Relaxed structures: Zr(0001) on Ti2N(111) (anti-rutile structure)

The metal film is strained to fit the substrate, and the learned potential PET-MAD placed it. DFT then relaxed the substrate's upper half and the film's two nearest planes, with the rest of the film rigid.

The strained film alone (28 Zr atoms), relaxed in r2SCAN+rVV10:
28
Lattice="5.7764 0 0 -2.6216 11.1137 0 0 0 28.2769" pbc="T T F"
Zr 1.554 1.266 15.117
Zr 4.476 2.872 15.063
Zr 1.625 4.433 15.123
Zr -1.175 6.045 15.138
Zr 1.722 7.622 15.104
Zr -1.112 9.214 15.079
Zr 1.827 10.806 15.13
Zr 3.372 1.361 17.512
Zr 0.47 2.915 17.503
Zr 3.453 4.5 17.512
Zr 0.612 6.103 17.526
Zr 3.527 7.688 17.513
Zr 0.671 9.273 17.512
Zr -2.151 10.848 17.537
Zr 1.657 1.244 20.164
Zr 4.583 2.832 20.164
Zr 1.733 4.419 20.164
Zr -1.117 6.007 20.164
Zr 1.809 7.595 20.164
Zr -1.041 9.182 20.164
Zr 1.885 10.77 20.164
Zr 3.582 1.244 22.733
Zr 0.732 2.832 22.733
Zr 3.659 4.419 22.733
Zr 0.808 6.007 22.733
Zr 3.735 7.595 22.733
Zr 0.885 9.182 22.733
Zr -1.966 10.77 22.733

The substrate's slab alone (16 N and 32 Ti atoms), relaxed in r2SCAN+rVV10:
48
Lattice="5.7764 0 0 -2.6216 11.1137 0 0 0 28.2769" pbc="T T F"
N 1.325 1.003 5.5
N 2.902 6.56 5.5
Ti 2.951 2.21 5.558
Ti -1.248 7.767 5.558
Ti 0.097 2.614 5.78
Ti 4.093 4.924 5.756
Ti 1.674 8.171 5.78
Ti -0.106 10.481 5.756
Ti 1.266 5.348 5.913
Ti 2.843 10.905 5.913
N 4.2 3.179 6.795
N 0.001 8.736 6.795
Ti 1.385 1.049 7.737
Ti 2.963 6.606 7.737
Ti 4.272 1.461 7.94
Ti 2.549 3.717 7.915
N 1.295 5.35 7.95
Ti 0.073 7.018 7.94
Ti -1.65 9.274 7.915
N 2.872 10.907 7.95
Ti -0.355 4.132 8.15
Ti 1.222 9.689 8.15
N 2.622 1.981 9.091
N -1.577 7.538 9.091
Ti 1.422 5.349 10.008
Ti 2.999 10.906 10.008
Ti 0.918 2.488 10.158
N -0.259 4.174 10.23
Ti 2.495 8.045 10.158
N 1.319 9.73 10.23
Ti 2.734 0.312 10.333
Ti 4.311 5.869 10.333
Ti 3.797 3.015 10.402
Ti -0.402 8.572 10.402
N 0.916 0.871 11.376
N 2.494 6.428 11.376
Ti 4.879 1.288 12.312
Ti -0.188 4.096 12.278
Ti 0.68 6.845 12.312
Ti 1.389 9.653 12.278
Ti 2.891 4.781 12.496
Ti -1.308 10.338 12.496
Ti 2.164 1.947 12.594
N 3.877 3.029 12.611
Ti 3.742 7.504 12.594
N -0.322 8.586 12.611
N 3.144 0.238 12.673
N -1.055 5.795 12.673

The strained film alone (28 Zr atoms), relaxed in r2SCAN+rVV10:
28
Lattice="5.7764 0 0 -2.6216 11.1137 0 0 0 28.2769" pbc="T T F"
Zr 4.358 1.137 14.855
Zr 1.508 2.725 14.855
Zr 4.434 4.312 14.855
Zr 1.584 5.9 14.855
Zr -1.266 7.488 14.855
Zr 1.66 9.076 14.855
Zr -1.19 10.663 14.855
Zr 0.379 1.168 17.261
Zr 3.305 2.755 17.261
Zr 0.455 4.343 17.261
Zr 3.381 5.931 17.261
Zr 0.531 7.518 17.261
Zr 3.457 9.106 17.261
Zr 0.607 10.694 17.261
Zr 4.398 1.089 19.913
Zr 1.548 2.676 19.913
Zr 4.474 4.264 19.913
Zr 1.624 5.852 19.913
Zr -1.226 7.439 19.913
Zr 1.7 9.027 19.913
Zr -1.15 10.615 19.913
Zr 0.547 1.089 22.482
Zr 3.474 2.676 22.482
Zr 0.624 4.264 22.482
Zr 3.55 5.852 22.482
Zr 0.7 7.439 22.482
Zr 3.626 9.027 22.482
Zr 0.776 10.615 22.482
